Relaxed structures: Fm-3m Li2S(111) on Pnma Sr2Si(100)

7 cells of Li2S(111) on 2 of Sr2Si(100), with [12-3] along [010]; the film is strained by +4.2% and −3.3% in the plane and +0.0% along its normal. The learned potential PET-MAD placed the film on the substrate, for up to three pairs of terminations. DFT then relaxed up to 6 Å on each side of the interface, with the rest of the substrate held and the rest of the film rigid, and the same atoms of each slab alone.

The interface (84 Li, 42 S, 24 Si and 48 Sr atoms), relaxed in r2SCAN+rVV10:
198
Lattice="-10.2409 0 0 -5.1204 -9.5599 0 0 0 56" pbc="T T F"
Sr -8.96 -1.88 6.722
Sr -3.839 -1.88 6.722
Sr -8.963 -5.807 7.215
Sr -3.842 -5.807 7.215
Si -11.517 -3.725 7.985
Si -6.396 -3.725 7.985
Si -14.08 -8.613 8.408
Si -8.959 -8.613 8.408
Sr -6.398 -0.6 9.065
Sr -1.278 -0.6 9.065
Sr -11.515 -6.458 10.046
Sr -6.395 -6.458 10.046
Sr -8.954 -3.118 10.39
Sr -3.834 -3.118 10.39
Sr -14.082 -8.832 11.56
Sr -8.962 -8.832 11.56
Si -8.961 -5.761 12.325
Si -3.84 -5.761 12.325
Si -6.4 -0.981 12.268
Si -1.28 -0.981 12.268
Sr -11.521 -4.036 13.09
Sr -6.4 -4.036 13.09
Sr -11.521 -7.883 14.164
Sr -6.4 -7.883 14.164
Sr -8.961 -1.676 14.474
Sr -3.84 -1.676 14.474
Sr -8.961 -5.524 15.549
Sr -3.84 -5.524 15.549
Si -11.521 -3.799 16.314
Si -6.4 -3.799 16.314
Si -14.081 -8.579 16.37
Si -8.961 -8.579 16.37
Sr -6.401 -0.744 17.135
Sr -1.28 -0.744 17.135
Sr -11.521 -6.456 18.21
Sr -6.4 -6.456 18.21
Sr -8.961 -3.103 18.519
Sr -3.84 -3.103 18.519
Sr -14.081 -8.816 19.594
Sr -8.961 -8.816 19.594
Si -8.961 -5.761 20.416
Si -3.84 -5.761 20.416
Si -6.4 -0.981 20.359
Si -1.28 -0.981 20.359
Sr -11.521 -4.036 21.18
Sr -6.4 -4.036 21.18
Sr -11.521 -7.883 22.255
Sr -6.4 -7.883 22.255
Sr -8.961 -1.676 22.565
Sr -3.84 -1.676 22.565
Sr -8.961 -5.524 23.639
Sr -3.84 -5.524 23.639
Si -11.521 -3.799 24.404
Si -6.4 -3.799 24.404
Si -14.081 -8.579 24.461
Si -8.961 -8.579 24.461
Sr -6.407 -0.759 25.229
Sr -1.262 -0.741 25.192
Sr -11.477 -6.413 26.327
Sr -6.429 -6.345 26.36
Sr -3.767 -3.148 26.628
Sr -8.988 -3.129 26.729
Sr -14.095 -8.778 27.59
Sr -8.952 -8.955 27.655
Si -1.181 -1.002 28.436
Si -6.443 -0.847 28.464
Si -8.946 -5.783 28.551
Si -3.844 -5.78 28.575
Sr -11.653 -3.924 29.628
Sr -6.074 -3.778 29.611
Li -8.627 -1.61 29.837
Sr -6.624 -7.698 30.145
Sr -11.468 -7.471 30.163
Li -2.466 -1.244 30.768
Li -8.712 -4.955 30.999
Li -5.583 -1.035 31.162
Li -4.255 -5.6 31.252
Li -14.265 -9.432 31.859
S -3.948 -2.952 32.055
S -7.74 -1.761 32.229
S -6.678 -5.662 32.251
S -9.878 -8.58 32.423
S -10.581 -4.707 32.368
S -13.413 -7.288 32.52
S -1.106 -0.179 32.45
Li -10.034 -2.305 32.934
Li -8.783 -6.512 33.05
Li -6.178 -3.45 33.023
Li -2.587 -4.686 33.079
Li -12.033 -9.247 33.204
Li -3.295 -0.773 33.185
Li -5.503 -7.579 33.25
Li -11.247 -6.771 33.369
Li -6.858 -5.712 34.747
Li -3.992 -3.042 34.7
Li -7.72 -1.804 34.701
Li -9.796 -8.64 34.833
Li -10.509 -4.428 34.761
Li -1.051 -0.347 34.797
Li -13.55 -7.21 34.877
S -9.12 -6.315 35.545
S -12.041 -9.012 35.626
S -12.767 -4.924 35.561
S -6.184 -3.523 35.581
S -9.869 -2.201 35.602
S -3.263 -0.848 35.64
S -5.487 -7.615 35.666
Li -14.262 -9.482 36.432
Li -7.679 -8.116 36.432
Li -11.336 -6.751 36.432
Li -4.753 -5.385 36.432
Li -8.411 -4.019 36.432
Li -1.827 -2.654 36.432
Li -5.485 -1.288 36.432
Li -12.034 -9.012 38.058
Li -5.45 -7.646 38.058
Li -9.108 -6.28 38.058
Li -12.765 -4.915 38.058
Li -6.182 -3.549 38.058
Li -9.839 -2.183 38.058
Li -3.256 -0.818 38.058
S -14.244 -9.474 38.88
S -7.661 -8.108 38.88
S -11.318 -6.743 38.88
S -4.735 -5.377 38.88
S -8.392 -4.011 38.88
S -1.809 -2.646 38.88
S -5.466 -1.28 38.88
Li -9.873 -8.572 39.7
Li -13.531 -7.206 39.7
Li -6.948 -5.84 39.7
Li -10.605 -4.474 39.7
Li -4.022 -3.109 39.7
Li -7.679 -1.743 39.7
Li -1.096 -0.377 39.7
Li -14.228 -9.467 41.327
Li -7.645 -8.101 41.327
Li -11.302 -6.735 41.327
Li -4.719 -5.37 41.327
Li -8.376 -4.004 41.327
Li -1.793 -2.638 41.327
Li -5.45 -1.273 41.327
S -9.855 -8.564 42.148
S -13.513 -7.198 42.148
S -6.929 -5.832 42.148
S -10.587 -4.467 42.148
S -4.003 -3.101 42.148
S -7.661 -1.735 42.148
S -1.077 -0.369 42.148
Li -12.068 -9.027 42.968
Li -5.485 -7.661 42.968
Li -9.142 -6.295 42.968
Li -12.799 -4.93 42.968
Li -6.216 -3.564 42.968
Li -9.873 -2.198 42.968
Li -3.29 -0.833 42.968
Li -9.839 -8.556 44.595
Li -13.496 -7.191 44.595
Li -6.913 -5.825 44.595
Li -10.571 -4.459 44.595
Li -3.987 -3.094 44.595
Li -7.645 -1.728 44.595
Li -1.061 -0.362 44.595
S -12.054 -9.021 45.399
S -5.471 -7.655 45.399
S -9.128 -6.29 45.399
S -12.786 -4.924 45.399
S -6.202 -3.558 45.399
S -9.86 -2.193 45.399
S -3.276 -0.827 45.399
Li -14.27 -9.484 46.231
Li -7.686 -8.118 46.231
Li -11.344 -6.753 46.231
Li -4.76 -5.387 46.231
Li -8.418 -4.021 46.231
Li -1.834 -2.656 46.231
Li -5.492 -1.29 46.231
Li -12.042 -9.016 47.833
Li -5.459 -7.65 47.833
Li -9.116 -6.285 47.833
Li -12.774 -4.919 47.833
Li -6.19 -3.553 47.833
Li -9.848 -2.188 47.833
Li -3.264 -0.822 47.833
S -14.239 -9.467 48.685
S -7.655 -8.101 48.685
S -11.313 -6.735 48.685
S -4.729 -5.37 48.685
S -8.387 -4.004 48.685
S -1.803 -2.638 48.685
S -5.461 -1.272 48.685
Li -9.866 -8.564 49.34
Li -13.524 -7.198 49.34
Li -6.94 -5.832 49.34
Li -10.598 -4.466 49.34
Li -4.014 -3.101 49.34
Li -7.672 -1.735 49.34
Li -1.089 -0.369 49.34

The strained slab of Fm-3m Li2S(111) alone (84 Li and 42 S atoms), relaxed in r2SCAN+rVV10:
126
Lattice="-10.2409 0 0 -5.1204 -9.5599 0 0 0 30.72" pbc="T T F"
Li -14.216 -9.48 6.534
Li -7.632 -8.116 6.534
Li -11.291 -6.748 6.533
Li -4.706 -5.382 6.54
Li -8.361 -4.019 6.537
Li -1.781 -2.653 6.534
Li -5.438 -1.286 6.534
S -9.841 -8.579 7.189
S -13.498 -7.212 7.19
S -6.915 -5.848 7.19
S -10.571 -4.481 7.187
S -3.989 -3.115 7.189
S -7.647 -1.748 7.189
S -1.063 -0.384 7.188
Li -12.036 -9.032 8.039
Li -5.454 -7.665 8.04
Li -9.111 -6.301 8.04
Li -12.766 -4.936 8.04
Li -6.183 -3.563 8.045
Li -9.842 -2.203 8.039
Li -3.261 -0.838 8.039
Li -9.814 -8.563 9.645
Li -13.471 -7.197 9.645
Li -6.889 -5.83 9.644
Li -10.545 -4.466 9.644
Li -3.958 -3.103 9.647
Li -7.622 -1.729 9.643
Li -1.036 -0.369 9.644
S -12.026 -9.025 10.476
S -5.443 -7.66 10.476
S -9.101 -6.296 10.477
S -12.758 -4.928 10.474
S -6.175 -3.564 10.474
S -9.832 -2.197 10.475
S -3.248 -0.833 10.476
Li -14.243 -9.492 11.279
Li -7.66 -8.127 11.279
Li -11.317 -6.761 11.279
Li -4.734 -5.395 11.279
Li -8.391 -4.03 11.279
Li -1.808 -2.664 11.279
Li -5.465 -1.298 11.279
Li -12.014 -9.022 12.905
Li -5.431 -7.656 12.905
Li -9.088 -6.291 12.905
Li -12.746 -4.925 12.905
Li -6.162 -3.559 12.905
Li -9.82 -2.193 12.905
Li -3.236 -0.828 12.905
S -14.225 -9.485 13.727
S -7.642 -8.119 13.727
S -11.299 -6.753 13.727
S -4.716 -5.387 13.727
S -8.373 -4.022 13.727
S -1.79 -2.656 13.727
S -5.447 -1.29 13.727
Li -9.854 -8.582 14.547
Li -13.512 -7.216 14.547
Li -6.928 -5.851 14.547
Li -10.586 -4.485 14.547
Li -4.002 -3.119 14.547
Li -7.66 -1.753 14.547
Li -1.076 -0.388 14.547
Li -14.209 -9.477 16.174
Li -7.625 -8.111 16.174
Li -11.283 -6.746 16.174
Li -4.699 -5.38 16.174
Li -8.357 -4.014 16.174
Li -1.773 -2.649 16.174
Li -5.431 -1.283 16.174
S -9.836 -8.574 16.995
S -13.493 -7.208 16.995
S -6.91 -5.843 16.995
S -10.568 -4.477 16.995
S -3.984 -3.111 16.995
S -7.642 -1.746 16.995
S -1.058 -0.38 16.995
Li -12.049 -9.037 17.815
Li -5.465 -7.671 17.815
Li -9.123 -6.306 17.815
Li -12.78 -4.94 17.815
Li -6.197 -3.574 17.815
Li -9.854 -2.209 17.815
Li -3.271 -0.843 17.815
Li -9.82 -8.567 19.442
Li -13.477 -7.201 19.442
Li -6.894 -5.835 19.442
Li -10.551 -4.47 19.442
Li -3.968 -3.104 19.442
Li -7.625 -1.738 19.442
Li -1.042 -0.372 19.442
S -12.035 -9.031 20.246
S -5.452 -7.666 20.246
S -9.109 -6.3 20.246
S -12.767 -4.934 20.246
S -6.183 -3.569 20.246
S -9.841 -2.203 20.246
S -3.257 -0.837 20.246
Li -14.25 -9.494 21.078
Li -7.667 -8.129 21.078
Li -11.325 -6.763 21.078
Li -4.741 -5.397 21.078
Li -8.398 -4.032 21.078
Li -1.815 -2.666 21.078
Li -5.473 -1.3 21.078
Li -12.023 -9.026 22.68
Li -5.439 -7.661 22.68
Li -9.097 -6.295 22.68
Li -12.754 -4.929 22.68
Li -6.171 -3.564 22.68
Li -9.828 -2.198 22.68
Li -3.245 -0.832 22.68
S -14.22 -9.477 23.532
S -7.636 -8.111 23.532
S -11.294 -6.745 23.532
S -4.71 -5.38 23.532
S -8.368 -4.014 23.532
S -1.784 -2.648 23.532
S -5.442 -1.283 23.532
Li -9.847 -8.574 24.187
Li -13.505 -7.208 24.187
Li -6.921 -5.843 24.187
Li -10.579 -4.477 24.187
Li -3.995 -3.111 24.187
Li -7.653 -1.745 24.187
Li -1.069 -0.38 24.187
